Relaxed structures from a DFT study of interstitial H near the interface of SiO2 on Si0.75Ge0.25(110) strained to Si

They can include metastable forms and reference structures, such as a clean host or a free molecule. Learned potentials proposed many of the starting structures, and made any amorphous part.

A periodic cell (Ge24H7O73Si128, charge -1), relaxed in r2SCAN:
232
Lattice="10.8886 0 0 0 11.5491 0 -0.1192 0.8476 31.2664" pbc="T T T"
Si 1.506 4.093 0.53
Si 1.548 0.286 0.6
Si 7.97 6.087 0.634
Si 1.429 7.939 0.615
Si 7.95 2.151 0.668
Si 2.814 6.05 0.704
Si 2.77 9.859 0.724
Si 2.901 2.203 0.758
Si 6.705 4.132 0.848
Si 6.715 8.039 0.824
Si 8.078 9.948 0.76
Si 6.635 0.217 0.885
Si 0.018 4.117 2.444
Si 0.024 0.29 2.48
Si 9.513 2.19 2.473
Si 9.513 6.034 2.457
Ge 0.045 7.955 2.581
Si 9.55 9.915 2.586
Si 4.01 6.067 2.723
Si 4.009 9.903 2.712
Si 5.345 0.259 2.804
Si 4.043 2.191 2.78
Ge 5.392 4.138 2.803
Ge 5.408 7.997 2.789
Si 1.241 0.268 4.528
Si 8.164 2.198 4.468
Si 1.288 4.165 4.479
Si 8.211 6.045 4.483
Si 6.793 0.293 4.623
Ge 2.61 2.202 4.636
Si 6.856 4.136 4.648
Si 2.669 6.053 4.62
Si 1.3 7.948 4.626
Ge 2.649 9.902 4.641
Ge 8.193 9.907 4.574
Si 6.836 7.946 4.663
Si 10.853 0.249 6.496
Ge 9.47 2.177 6.478
Si 5.474 4.147 6.55
Ge -0.016 4.156 6.486
Si 4.087 6.047 6.51
Si 9.499 6.091 6.46
Si 5.461 0.262 6.561
Ge 4.076 2.212 6.581
Si 5.441 7.976 6.562
Si 10.861 7.986 6.556
Si 4.086 9.903 6.563
Si 9.51 9.896 6.564
Ge 8.124 6.067 8.415
Ge 1.345 0.273 8.461
Si 6.792 0.273 8.488
Si 2.704 2.227 8.524
Si 8.129 2.196 8.465
Si 1.337 4.113 8.472
Si 6.776 4.106 8.489
Ge 2.72 6.057 8.474
Si 1.338 8.002 8.479
Si 6.75 8.012 8.519
Si 2.74 9.88 8.498
Si 8.147 9.905 8.485
Si 9.491 2.195 10.389
Si -0.01 4.095 10.402
Si 4.077 6.093 10.429
Ge 9.543 6.069 10.39
Si 0.018 8.026 10.43
Si 9.514 9.908 10.403
Si -0.032 11.827 10.43
Ge 5.406 11.823 10.441
Si 4.011 2.21 10.46
Ge 5.418 4.132 10.455
Si 5.431 7.996 10.475
Si 4.035 9.871 10.467
Si 8.135 2.202 12.317
Si 1.318 4.112 12.345
Si 2.678 2.198 12.39
Si 6.782 4.104 12.41
Ge 2.678 6.074 12.35
Ge 8.136 6.063 12.378
Si 1.307 8.029 12.405
Si 6.745 8.003 12.434
Si 2.708 9.909 12.416
Ge 8.164 9.909 12.377
Si 1.343 11.815 12.354
Si 6.776 11.844 12.396
Ge 9.518 2.229 14.249
Si 4.055 2.183 14.299
Si 5.426 4.083 14.33
Si 0.008 4.164 14.291
Ge 4.101 6.078 14.329
Si 9.528 6.076 14.302
Ge 0.016 11.794 14.345
Si 5.417 11.837 14.315
Si -0.027 7.992 14.352
Si 5.428 8.045 14.397
Si 4.031 9.931 14.387
Si 9.486 9.877 14.366
Si 1.456 4.112 16.148
Ge 8.073 6.066 16.189
Si 8.077 9.922 16.25
Si 6.752 11.84 16.245
Si 2.779 2.182 16.259
Ge 8.197 2.206 16.266
Si 6.733 4.105 16.272
Si 2.73 6.047 16.261
Si 1.353 11.864 16.335
Ge 1.31 7.986 16.36
Si 6.689 8.033 16.398
Si 2.713 9.939 16.378
Si 9.515 5.952 18.041
Si 0.185 4.204 18.062
Si 4.112 2.197 18.215
Si 9.66 2.338 18.175
Si 5.438 4.129 18.25
Si 4.025 6.011 18.207
Si 10.661 7.984 18.239
Si 9.416 9.982 18.152
Si 5.457 11.817 18.207
Si -0.033 11.826 18.263
Si 5.28 7.966 18.382
Si 4.001 9.997 18.386
O 8.585 5.527 19.339
H 3.184 2.176 19.385
O 8.616 2.773 19.375
O 1.044 4.341 19.478
O 3.07 6.028 19.547
O 8.528 10.111 19.538
O 6.46 11.77 19.512
O 6.381 4.127 19.609
O 0.851 11.598 19.633
O 6.058 7.698 19.827
O 3.125 10.3 19.76
Si 7.965 4.152 19.94
Si 1.893 5.358 20.423
Si 7.445 10.891 20.446
Si 0.251 7.935 20.526
Si 1.767 10.656 20.589
O 0.965 6.549 20.996
O 1.075 9.252 20.979
H 9.813 7.988 21.165
O 6.652 9.761 21.281
Si 6.091 8.245 21.351
O 8.311 4.159 21.486
O 8.134 11.922 21.478
O 2.505 4.55 21.661
O 4.624 8.327 22.039
O 1.946 11.445 21.972
O 6.974 7.266 22.305
O 3.084 2.111 22.473
O 4.951 3.993 22.542
Si 3.359 3.688 22.701
O 6.642 2.052 22.931
Si 7.729 0.866 22.97
Si 8.736 4.638 22.954
O 9.175 6.202 23.01
Si 2.111 1.002 23.141
O 9.979 3.75 23.456
Si 8.095 7.32 23.501
O 0.733 1.707 23.628
Si 6.09 3.428 23.566
Si 4.45 8.404 23.658
O 8.408 8.913 23.667
O 7.016 11.202 23.721
O 9.054 1.304 23.754
O 7.359 4.405 23.795
O 3.221 9.347 24.065
Si 10.235 2.315 24.176
O 2.927 3.988 24.237
O 4.138 6.898 24.186
O 5.828 8.985 24.308
Si 7.242 9.783 24.425
O 2.79 11.858 24.433
O 5.342 3.233 24.996
O 7.795 6.878 25.04
Si 2.547 10.397 25.113
O 0.959 10.176 25.253
Si 3.894 3.753 25.531
Si 3.544 6.656 25.685
O 1.942 6.86 25.687
O 10.15 2.549 25.78
O 7.625 10.083 25.96
O 10.263 6.991 26.143
H 0.714 9.701 26.066
O 3.999 5.201 26.241
O 8.897 4.819 26.267
Si 8.751 6.432 26.281
H 6.044 12.03 26.434
O 3.281 2.643 26.509
O 4.237 7.779 26.595
O 3.266 10.25 26.566
Si 9.46 3.458 26.935
Si 0.828 7.058 26.865
Si 6.682 10.859 27.049
Si 4.141 9.171 27.395
O 1.037 8.516 27.537
O 8.04 7.011 27.605
O 5.608 9.787 27.563
O 8.196 2.754 27.673
O 1.475 1.172 27.785
Si 2.677 2.222 27.942
O 1.161 5.856 27.904
O 10.512 3.776 28.117
O 7.504 11.312 28.353
O 9.491 9.551 28.582
O 9.941 12.149 28.556
O 2.177 3.568 28.697
O 3.811 1.484 28.839
Si 0.882 4.538 28.772
H 10.446 7.469 28.893
O 3.749 8.738 28.912
Si 0.093 8.88 28.944
Si 0.615 11.955 28.935
Si 7.521 3.326 29.028
O 7.47 4.925 28.971
Si 7.412 6.526 28.999
Si 8.925 10.98 29.023
O 5.988 2.847 29.123
O 5.874 7.035 29.115
O 0.96 10.409 29.063
Si 4.835 2.077 29.93
Si 4.743 7.903 29.886
O 0.603 4.881 30.336
O 8.277 7.01 30.295
O 0.806 1.213 30.352
O 8.362 2.885 30.359
O 0.324 8.645 30.617
O 8.8 11.014 30.643
O 5.519 0.918 30.827
O 3.814 6.897 30.751
O 5.514 8.956 30.848
O 4.01 3.069 30.911
H 3.601 10.736 30.855
H 5.621 5.004 30.992

A periodic cell (Ge24H7O73Si128, net moment 1 μB), relaxed in r2SCAN:
232
Lattice="10.8886 0 0 0 11.5491 0 -0.1192 0.8476 31.2664" pbc="T T T"
H 9.493 4.75 0.045
Si 8.386 5.673 0.46
Si 1.503 0.319 0.624
Si 1.495 4.086 0.57
Si 7.933 2.113 0.65
Si 2.831 6.027 0.695
Si 1.448 7.897 0.66
Si 2.731 9.868 0.709
Si 6.637 0.159 0.834
Si 2.903 2.2 0.795
Si 6.697 4.103 0.849
Si 6.772 7.937 0.808
Si 8.1 9.876 0.774
Si 0.004 0.304 2.503
Si 9.493 2.208 2.468
Si 0.002 4.139 2.48
Si 9.481 6.064 2.551
Ge 0.022 7.964 2.593
Si 9.534 9.926 2.619
Si 4.023 6.037 2.713
Si 4.008 9.879 2.686
Si 5.362 0.224 2.771
Si 4.07 2.172 2.793
Ge 5.416 4.127 2.813
Ge 5.428 7.955 2.762
Si 1.25 0.26 4.534
Si 8.16 2.192 4.472
Si 1.289 4.148 4.495
Si 8.192 6.058 4.547
Si 6.786 0.286 4.617
Ge 2.626 2.189 4.645
Si 2.668 6.04 4.609
Si 1.308 7.943 4.624
Ge 2.665 9.889 4.635
Ge 8.182 9.901 4.604
Si 6.858 4.132 4.671
Si 6.813 7.95 4.678
Si 10.859 0.24 6.504
Ge 9.471 2.165 6.482
Ge -0.015 4.145 6.501
Si 4.079 6.041 6.51
Si 9.503 6.085 6.495
Si 5.459 0.257 6.562
Ge 4.076 2.205 6.599
Si 5.468 4.142 6.563
Si -0.023 7.979 6.561
Si 5.425 7.975 6.576
Si 4.08 9.902 6.574
Si 9.514 9.887 6.58
Ge 8.125 6.061 8.443
Ge 1.341 0.269 8.475
Si 6.792 0.266 8.492
Si 2.7 2.22 8.538
Si 8.128 2.189 8.47
Si 1.334 4.106 8.488
Si 6.775 4.101 8.499
Ge 2.716 6.05 8.478
Si 1.338 7.998 8.487
Si 6.749 8.006 8.525
Si 2.734 9.878 8.509
Si 8.147 9.898 8.499
Si 9.487 2.191 10.398
Si -0.014 4.089 10.416
Si 4.076 6.087 10.433
Ge 9.541 6.064 10.415
Si 0.015 8.021 10.44
Si 9.511 9.902 10.418
Si -0.038 11.823 10.442
Ge 5.406 11.818 10.447
Si 4.011 2.203 10.472
Ge 5.416 4.125 10.464
Si 5.429 7.99 10.48
Si 4.035 9.866 10.474
Si 8.13 2.197 12.325
Si 2.677 2.192 12.401
Si 1.317 4.106 12.357
Si 6.779 4.099 12.42
Ge 2.676 6.069 12.356
Ge 8.132 6.058 12.398
Si 1.307 8.024 12.414
Si 6.742 7.998 12.438
Si 2.706 9.905 12.423
Ge 8.16 9.904 12.39
Si 1.341 11.81 12.363
Si 6.774 11.839 12.405
Si 4.053 2.178 14.311
Ge 9.517 2.224 14.256
Si 5.422 4.08 14.339
Si 0.005 4.159 14.302
Ge 4.097 6.074 14.335
Si 9.526 6.071 14.32
Si 5.416 11.833 14.326
Si -0.031 7.988 14.361
Si 5.423 8.041 14.398
Si 4.028 9.928 14.395
Si 9.483 9.873 14.379
Ge 0.012 11.789 14.352
Si 1.452 4.108 16.16
Ge 8.073 6.064 16.21
Si 2.773 2.176 16.269
Ge 8.197 2.203 16.273
Si 6.735 4.101 16.278
Si 2.724 6.044 16.267
Si 8.076 9.919 16.266
Si 6.752 11.837 16.258
Si 1.347 11.858 16.342
Ge 1.303 7.982 16.37
Si 6.688 8.03 16.392
Si 2.706 9.934 16.383
Si 0.183 4.205 18.076
Si 9.513 5.952 18.066
Si 4.106 2.193 18.223
Si 9.661 2.336 18.182
Si 5.435 4.123 18.249
Si 4.027 6.006 18.206
Si 9.405 9.98 18.178
Si 5.449 11.813 18.215
Si 10.662 7.986 18.259
Si -0.04 11.822 18.27
Si 5.281 7.962 18.366
Si 3.997 9.991 18.386
H 3.182 2.176 19.397
O 8.612 2.761 19.384
O 8.595 5.517 19.372
O 1.039 4.352 19.495
O 6.437 11.757 19.535
O 6.377 4.124 19.612
O 3.084 6.022 19.557
O 8.518 10.114 19.568
O 0.849 11.597 19.64
O 6.088 7.695 19.8
O 3.125 10.292 19.767
Si 7.958 4.138 19.944
Si 1.903 5.36 20.431
Si 0.274 7.943 20.54
Si 7.421 10.881 20.467
Si 1.772 10.665 20.594
O 0.997 6.562 21.022
O 1.081 9.268 21.017
H 9.837 7.987 21.186
Si 6.096 8.217 21.325
O 6.633 9.744 21.308
O 8.28 4.126 21.502
O 8.089 11.913 21.516
O 2.515 4.535 21.664
O 4.618 8.246 22.005
O 1.968 11.484 21.964
O 6.981 7.238 22.286
O 3.113 2.126 22.583
O 4.97 4.01 22.57
Si 3.374 3.715 22.729
Si 8.743 4.624 22.946
Si 7.711 0.86 23.009
O 6.617 2.04 23.01
O 9.194 6.189 22.99
Si 2.1 1.008 23.163
O 9.991 3.754 23.462
Si 8.106 7.3 23.466
O 0.726 1.72 23.648
Si 6.1 3.447 23.601
Si 4.441 8.363 23.613
O 8.418 8.894 23.65
O 9.048 1.307 23.769
O 7.389 4.402 23.83
O 7.028 11.193 23.792
O 3.202 9.305 23.999
Si 10.225 2.32 24.184
O 4.114 6.887 24.216
O 5.82 8.95 24.247
O 2.946 4.087 24.256
Si 7.231 9.735 24.41
O 2.705 11.811 24.472
H 0.369 9.261 24.847
O 0.791 10.122 24.847
O 5.355 3.313 25.043
O 7.827 6.864 25.02
Si 2.391 10.305 24.985
Si 3.9 3.826 25.548
Si 3.585 6.718 25.743
O 10.119 2.563 25.791
O 1.977 6.967 25.825
O 7.593 9.94 25.973
O 10.266 7.207 26.152
O 3.985 5.256 26.314
Si 8.79 6.51 26.275
O 9.084 4.921 26.35
O 3.27 2.688 26.487
O 2.868 10.074 26.523
H 6.652 12.264 26.499
O 4.325 7.872 26.583
Si 0.797 7.053 26.927
Si 9.47 3.472 26.963
Si 6.769 10.897 27.007
O 5.32 10.261 27.228
Si 4.053 9.294 27.303
O 8.126 2.858 27.643
O 8.039 7.077 27.584
O 1.407 1.312 27.791
Si 2.679 2.293 27.924
O 0.87 5.774 27.882
O 1.045 8.316 27.893
O 10.498 3.591 28.213
O 7.502 10.899 28.449
O 9.893 12.047 28.547
O 2.208 3.65 28.677
O 9.713 9.444 28.677
O 3.788 1.521 28.817
Si 0.822 4.469 28.811
Si 7.321 6.615 28.946
O 3.822 8.905 28.866
Si 7.481 3.408 29.026
O 7.488 5.017 29.022
O 5.758 7.043 28.954
Si 0.567 12.138 28.961
O 5.941 2.938 29.11
Si 0.38 9.196 29.056
O 1.136 10.628 29.14
Si 8.963 10.823 29.079
Si 4.709 7.93 29.817
Si 4.82 2.106 29.914
O 8.049 7.292 30.237
O 8.322 2.894 30.325
O 0.692 1.348 30.39
O 0.61 4.853 30.363
O 0.47 8.522 30.524
O 3.71 6.956 30.637
O 8.906 10.899 30.691
O 5.537 0.923 30.755
O 5.573 8.843 30.837
H 3.57 10.721 30.844
O 3.988 3.059 30.922
H 5.608 5.048 30.997

A periodic cell (Ge24H7O73Si128, net moment 1 μB), relaxed in r2SCAN:
232
Lattice="10.8886 0 0 0 11.5491 0 -0.1192 0.8476 31.2664" pbc="T T T"
Si 8.161 6.096 0.384
H 9.649 5.952 0.541
Si 1.523 0.328 0.62
Si 7.963 2.159 0.612
Si 1.477 4.1 0.572
Si 2.824 6.041 0.703
Si 1.434 7.902 0.677
Si 2.733 9.868 0.727
Si 2.915 2.228 0.783
Si 6.841 4.194 0.836
Si 6.811 7.983 0.807
Si 8.078 9.946 0.785
Si 6.639 0.228 0.852
Si 0.03 0.298 2.51
Si 9.504 2.186 2.464
Si 0.017 4.107 2.512
Ge 0.003 7.962 2.614
Si 9.531 9.937 2.624
Si 4.053 6.048 2.703
Si 4.033 9.892 2.693
Si 5.369 0.257 2.79
Si 4.098 2.214 2.781
Ge 5.482 4.159 2.78
Si 9.538 6.015 2.776
Ge 5.453 7.975 2.75
Si 1.278 0.274 4.539
Si 8.171 2.192 4.478
Si 1.31 4.157 4.52
Si 6.79 0.294 4.635
Ge 2.657 2.208 4.646
Si 2.69 6.051 4.602
Si 1.325 7.955 4.629
Ge 2.685 9.902 4.642
Ge 8.19 9.911 4.614
Si 6.857 4.121 4.693
Si 8.179 6.048 4.677
Si 6.819 7.96 4.688
Si -0.012 0.249 6.507
Ge 9.484 2.169 6.487
Ge -0.002 4.149 6.522
Si 4.087 6.047 6.516
Si 5.468 0.261 6.581
Ge 4.082 2.204 6.617
Si 5.467 4.141 6.58
Si 9.524 6.091 6.581
Si -0.006 7.988 6.572
Si 5.433 7.982 6.587
Si 4.089 9.908 6.588
Si 9.528 9.897 6.586
Ge 1.346 0.272 8.486
Si 6.803 0.27 8.505
Si 8.138 2.193 8.475
Si 1.344 4.109 8.506
Si 6.782 4.104 8.511
Ge 2.722 6.055 8.485
Ge 8.13 6.065 8.502
Si 1.348 8.004 8.501
Si 6.758 8.013 8.537
Si 2.742 9.884 8.521
Si 8.159 9.903 8.506
Si 2.705 2.22 8.553
Si 9.493 2.194 10.404
Si -0.007 4.091 10.432
Si 4.083 6.091 10.439
Si 9.517 9.904 10.428
Si -0.034 11.825 10.45
Si 4.017 2.204 10.483
Ge 5.42 4.127 10.473
Ge 9.55 6.067 10.459
Si 0.022 8.025 10.453
Si 5.434 7.995 10.487
Si 4.041 9.871 10.485
Ge 5.413 11.82 10.457
Si 8.132 2.2 12.327
Si 2.681 2.192 12.411
Si 1.324 4.108 12.37
Si 6.781 4.1 12.43
Ge 2.681 6.071 12.361
Ge 8.133 6.059 12.428
Si 1.312 8.027 12.425
Si 6.745 7.999 12.445
Si 2.71 9.908 12.43
Ge 8.162 9.905 12.398
Si 1.345 11.812 12.37
Si 6.778 11.841 12.413
Si 4.055 2.178 14.32
Ge 9.52 2.226 14.252
Si 5.423 4.079 14.346
Si 0.007 4.16 14.311
Ge 4.098 6.074 14.342
Si 9.529 6.07 14.344
Si 5.418 11.834 14.331
Si -0.03 7.988 14.37
Si 5.423 8.041 14.399
Si 4.031 9.929 14.399
Si 9.485 9.874 14.386
Ge 0.012 11.79 14.354
Si 1.449 4.106 16.17
Ge 8.075 6.061 16.231
Si 2.77 2.176 16.274
Ge 8.203 2.203 16.267
Si 6.737 4.098 16.283
Si 2.718 6.042 16.269
Si 8.078 9.919 16.271
Si 6.757 11.839 16.258
Si 1.344 11.858 16.343
Ge 1.3 7.982 16.378
Si 6.691 8.029 16.389
Si 2.702 9.935 16.379
Si 0.187 4.202 18.093
Si 9.511 5.944 18.089
Si 4.101 2.192 18.225
Si 9.664 2.329 18.176
Si 5.429 4.121 18.248
Si 4.022 6.005 18.204
Si 9.403 9.978 18.186
Si 5.449 11.818 18.209
Si 5.27 7.965 18.343
Si 10.658 7.983 18.268
Si -0.037 11.817 18.273
Si 3.998 9.994 18.372
H 3.182 2.171 19.403
O 8.589 2.743 19.357
O 8.599 5.498 19.397
O 1.047 4.346 19.511
O 6.435 11.766 19.529
O 6.367 4.122 19.613
O 3.086 6.021 19.559
O 8.515 10.119 19.574
O 0.856 11.594 19.64
O 6.076 7.707 19.776
O 3.131 10.284 19.757
Si 7.949 4.113 19.942
Si 1.91 5.362 20.442
Si 0.279 7.944 20.544
Si 7.412 10.888 20.466
Si 1.783 10.661 20.589
O 1 6.563 21.025
O 1.091 9.266 21.017
H 9.845 7.997 21.194
Si 6.084 8.221 21.302
O 6.609 9.752 21.295
O 8.272 4.053 21.498
O 8.073 11.918 21.519
O 2.528 4.553 21.683
O 4.616 8.23 22.002
O 1.996 11.474 21.956
O 6.996 7.232 22.221
O 3.111 2.132 22.563
O 4.975 4.007 22.593
Si 3.378 3.716 22.742
Si 8.748 4.591 22.924
O 9.203 6.155 22.904
Si 7.701 0.845 23.02
O 6.589 2.008 23.049
Si 2.111 1.007 23.149
Si 8.131 7.281 23.385
O 10.004 3.74 23.453
O 0.723 1.698 23.618
Si 6.101 3.432 23.623
Si 4.449 8.351 23.613
O 8.441 8.872 23.605
O 9.04 1.303 23.772
O 7.405 4.37 23.825
O 7.042 11.157 23.79
O 3.238 9.327 24.008
Si 10.233 2.304 24.171
O 4.08 6.884 24.214
O 5.848 8.901 24.232
O 2.945 4.06 24.275
Si 7.255 9.694 24.393
O 2.72 11.83 24.465
H 0.396 9.266 24.812
O 0.811 10.131 24.817
O 7.842 6.817 24.919
Si 2.408 10.323 24.981
O 5.36 3.322 25.071
Si 3.9 3.828 25.573
Si 3.552 6.72 25.743
O 10.155 2.543 25.78
O 1.939 6.943 25.829
O 7.621 9.893 25.957
Si 8.758 6.466 26.204
O 10.229 7.184 26.162
O 9.072 4.882 26.304
O 3.973 5.267 26.32
O 3.279 2.708 26.54
O 2.863 10.105 26.526
H 6.695 12.229 26.451
O 4.28 7.884 26.575
Si 9.469 3.444 26.937
Si 0.763 7.051 26.934
Si 6.792 10.868 26.975
O 5.331 10.25 27.18
Si 4.046 9.312 27.296
O 7.891 7.024 27.433
O 8.133 2.789 27.594
O 1.372 1.339 27.792
O 0.838 5.797 27.926
O 1.024 8.334 27.871
Si 2.645 2.313 27.959
O 10.464 3.604 28.208
O 7.497 10.884 28.431
O 9.879 12.049 28.551
O 2.163 3.665 28.718
O 9.706 9.445 28.701
Si 0.771 4.482 28.838
Si 7.21 6.537 28.798
O 3.715 1.512 28.878
O 7.353 4.942 28.859
O 5.665 7.004 28.905
O 3.83 8.946 28.866
Si 7.451 3.346 28.957
Si 0.551 12.146 28.964
O 5.936 2.816 29.065
Si 0.38 9.206 29.054
O 1.132 10.639 29.131
Si 8.95 10.825 29.085
Si 4.701 7.944 29.809
Si 4.794 2.09 29.932
O 8.051 7.175 30.006
O 8.318 2.924 30.277
O 0.683 1.348 30.398
O 0.526 4.858 30.395
O 0.496 8.531 30.518
O 3.684 6.995 30.639
O 8.883 10.927 30.693
O 5.487 0.926 30.815
O 5.614 8.822 30.815
O 4.013 3.114 30.918
H 3.563 10.677 30.855
H 5.713 5.124 31.01

A periodic cell (Ge24H7O73Si128, charge -1), relaxed in r2SCAN:
232
Lattice="10.8886 0 0 0 11.5491 0 -0.1192 0.8476 31.2664" pbc="T T T"
Si 1.559 0.327 0.702
Si 7.974 2.212 0.712
Si 1.441 4.073 0.652
Si 8.39 6.013 0.678
Si 1.444 7.898 0.708
Si 2.784 6.004 0.761
Si 6.865 7.809 0.789
Si 2.758 9.859 0.78
Si 8.027 9.878 0.765
Si 6.678 0.246 0.863
Si 2.915 2.241 0.875
Si 6.864 4.274 0.931
Si 0.007 0.277 2.543
Si 9.52 2.193 2.529
Si -0.006 4.128 2.572
Ge 10.872 7.932 2.628
Si 9.509 9.906 2.607
Si 4.062 6.04 2.735
Si 9.466 6.011 2.7
Ge 5.486 7.959 2.736
Si 4.056 9.866 2.738
Si 5.373 0.242 2.791
Ge 5.465 4.133 2.825
Si 4.103 2.195 2.855
Si 8.16 2.187 4.511
Si 1.315 4.147 4.546
Si 1.26 0.248 4.569
Si 6.793 0.279 4.641
Si 2.685 6.048 4.621
Si 1.314 7.948 4.636
Ge 8.183 9.889 4.614
Ge 2.632 2.183 4.685
Si 6.864 4.131 4.718
Si 8.218 6.043 4.682
Si 6.823 7.93 4.695
Ge 2.68 9.887 4.666
Si 10.858 0.231 6.529
Ge 9.481 2.161 6.508
Ge -0.006 4.144 6.541
Si 4.086 6.039 6.527
Si 5.465 0.247 6.585
Ge 4.081 2.192 6.634
Si 5.467 4.132 6.594
Si 9.514 6.082 6.601
Si -0.012 7.975 6.584
Si 5.435 7.969 6.591
Si 4.088 9.893 6.604
Si 9.516 9.878 6.592
Ge 1.342 0.259 8.496
Si 6.799 0.258 8.508
Si 8.13 2.184 8.485
Si 1.34 4.098 8.518
Si 6.775 4.093 8.528
Ge 2.716 6.045 8.49
Ge 8.126 6.052 8.518
Si 1.341 7.993 8.508
Si 6.752 7.997 8.544
Si 2.737 9.871 8.533
Si 8.149 9.888 8.511
Si 2.701 2.209 8.566
Si 9.486 2.183 10.407
Si -0.014 4.081 10.44
Si 4.074 6.08 10.442
Si 9.51 9.893 10.429
Si 4.009 2.192 10.495
Ge 5.409 4.117 10.485
Ge 9.542 6.055 10.473
Si 0.014 8.012 10.459
Si 5.426 7.983 10.491
Si 4.034 9.858 10.493
Si -0.041 11.814 10.456
Ge 5.404 11.808 10.457
Si 8.119 2.189 12.319
Si 2.671 2.181 12.418
Si 1.315 4.098 12.373
Si 6.771 4.09 12.438
Ge 8.125 6.048 12.44
Ge 2.671 6.061 12.358
Si 1.302 8.015 12.429
Si 6.737 7.988 12.445
Si 2.699 9.896 12.434
Ge 8.153 9.894 12.397
Si 1.337 11.8 12.374
Si 6.768 11.829 12.41
Ge 9.511 2.215 14.233
Si 4.045 2.167 14.324
Si -0.007 4.149 14.309
Ge 4.089 6.062 14.334
Si 5.407 11.822 14.326
Si 5.413 4.068 14.352
Si 9.515 6.06 14.357
Si -0.042 7.977 14.371
Si 5.413 8.031 14.393
Si 4.019 9.917 14.4
Si 9.475 9.864 14.383
Ge 0.001 11.78 14.354
Ge 8.194 2.19 16.239
Si 1.433 4.092 16.164
Ge 8.058 6.05 16.243
Si 6.746 11.83 16.248
Si 2.757 2.166 16.275
Si 6.724 4.084 16.29
Si 2.703 6.027 16.253
Si 8.068 9.911 16.267
Si 1.332 11.847 16.342
Ge 1.288 7.97 16.376
Si 6.679 8.024 16.378
Si 2.686 9.927 16.378
Si 9.654 2.303 18.141
Si 0.171 4.184 18.083
Si 9.49 5.921 18.099
Si 4.086 2.189 18.225
Si 4.006 6.003 18.18
Si 9.392 9.965 18.179
Si 5.438 11.819 18.195
Si 5.416 4.117 18.256
Si 5.241 7.97 18.309
Si 10.639 7.965 18.259
Si -0.042 11.8 18.271
Si 3.98 10.001 18.365
O 8.533 2.699 19.283
H 3.173 2.156 19.408
O 8.599 5.456 19.418
O 1.034 4.333 19.5
O 3.054 6.043 19.525
O 6.428 11.771 19.512
O 6.35 4.115 19.628
O 8.502 10.107 19.567
O 6.039 7.706 19.741
O 0.841 11.588 19.65
O 3.129 10.297 19.763
Si 7.938 4.061 19.925
Si 1.895 5.364 20.414
Si 7.395 10.884 20.447
Si 0.27 7.938 20.527
Si 1.775 10.654 20.594
O 0.979 6.553 21.013
O 1.095 9.248 21.004
H 9.838 8.014 21.18
Si 6.075 8.214 21.266
O 6.574 9.752 21.262
O 8.313 3.909 21.466
O 8.058 11.908 21.505
O 2.542 4.566 21.643
O 4.633 8.199 22.019
O 1.968 11.444 21.98
O 7.04 7.217 22.112
O 3.052 2.13 22.498
O 4.974 3.953 22.54
Si 3.372 3.7 22.692
O 9.241 6.083 22.722
Si 8.766 4.529 22.87
Si 7.687 0.799 23.018
O 6.575 1.961 23.078
Si 2.1 1 23.152
Si 8.219 7.251 23.226
O 9.99 3.688 23.484
O 8.492 8.849 23.49
Si 6.099 3.413 23.59
Si 4.48 8.329 23.632
O 0.71 1.653 23.667
O 7.401 4.359 23.749
O 9.03 1.243 23.772
O 7.035 11.083 23.751
O 3.345 9.384 24.051
Si 10.207 2.249 24.209
O 2.945 4.05 24.22
O 3.996 6.887 24.209
O 5.92 8.791 24.233
Si 7.313 9.623 24.343
O 2.793 11.877 24.456
O 7.972 6.762 24.741
O 0.933 10.168 24.917
O 5.365 3.361 25.041
H 0.534 9.299 24.978
Si 2.534 10.386 25.036
Si 3.89 3.832 25.528
Si 3.447 6.701 25.731
O 10.089 2.454 25.82
O 1.824 6.889 25.82
O 7.717 9.84 25.896
Si 8.719 6.389 26.113
O 9.183 4.846 26.2
O 3.905 5.258 26.291
O 10.115 7.226 26.326
H 6.543 12.072 26.331
O 3.279 2.703 26.48
O 4.163 7.846 26.584
O 3.047 10.217 26.569
Si 6.849 10.771 26.932
Si 9.496 3.449 26.961
Si 0.708 7.08 26.987
O 7.537 6.747 27.124
O 5.515 9.974 27.297
Si 4.093 9.256 27.36
O 8.135 2.968 27.705
O 1.475 1.394 27.849
O 1.067 8.422 27.808
Si 2.728 2.398 27.956
O 0.801 5.901 28.058
O 10.553 3.62 28.171
O 7.636 10.997 28.315
O 9.982 12.123 28.598
O 2.236 3.773 28.66
Si 7.129 6.644 28.673
O 9.805 9.527 28.71
O 3.874 1.68 28.837
Si 0.812 4.515 28.873
O 5.549 6.834 28.94
O 3.813 8.88 28.911
Si 0.653 12.205 29.017
Si 7.544 3.561 29.109
O 7.647 5.176 29.118
H 8.69 8.23 29.12
Si 0.494 9.268 29.053
O 1.238 10.695 29.135
Si 9.021 10.915 29.091
O 5.982 3.156 29.204
O 7.814 7.915 29.387
Si 4.641 7.826 29.859
Si 4.868 2.272 29.971
O 8.38 2.988 30.38
O 0.556 4.782 30.439
O 0.769 1.381 30.453
O 0.59 8.554 30.487
O 3.571 6.905 30.641
O 8.856 10.95 30.682
O 5.581 1.065 30.771
O 5.559 8.654 30.885
H 3.598 10.704 30.912
O 3.979 3.169 30.977
H 5.751 5.174 31.092
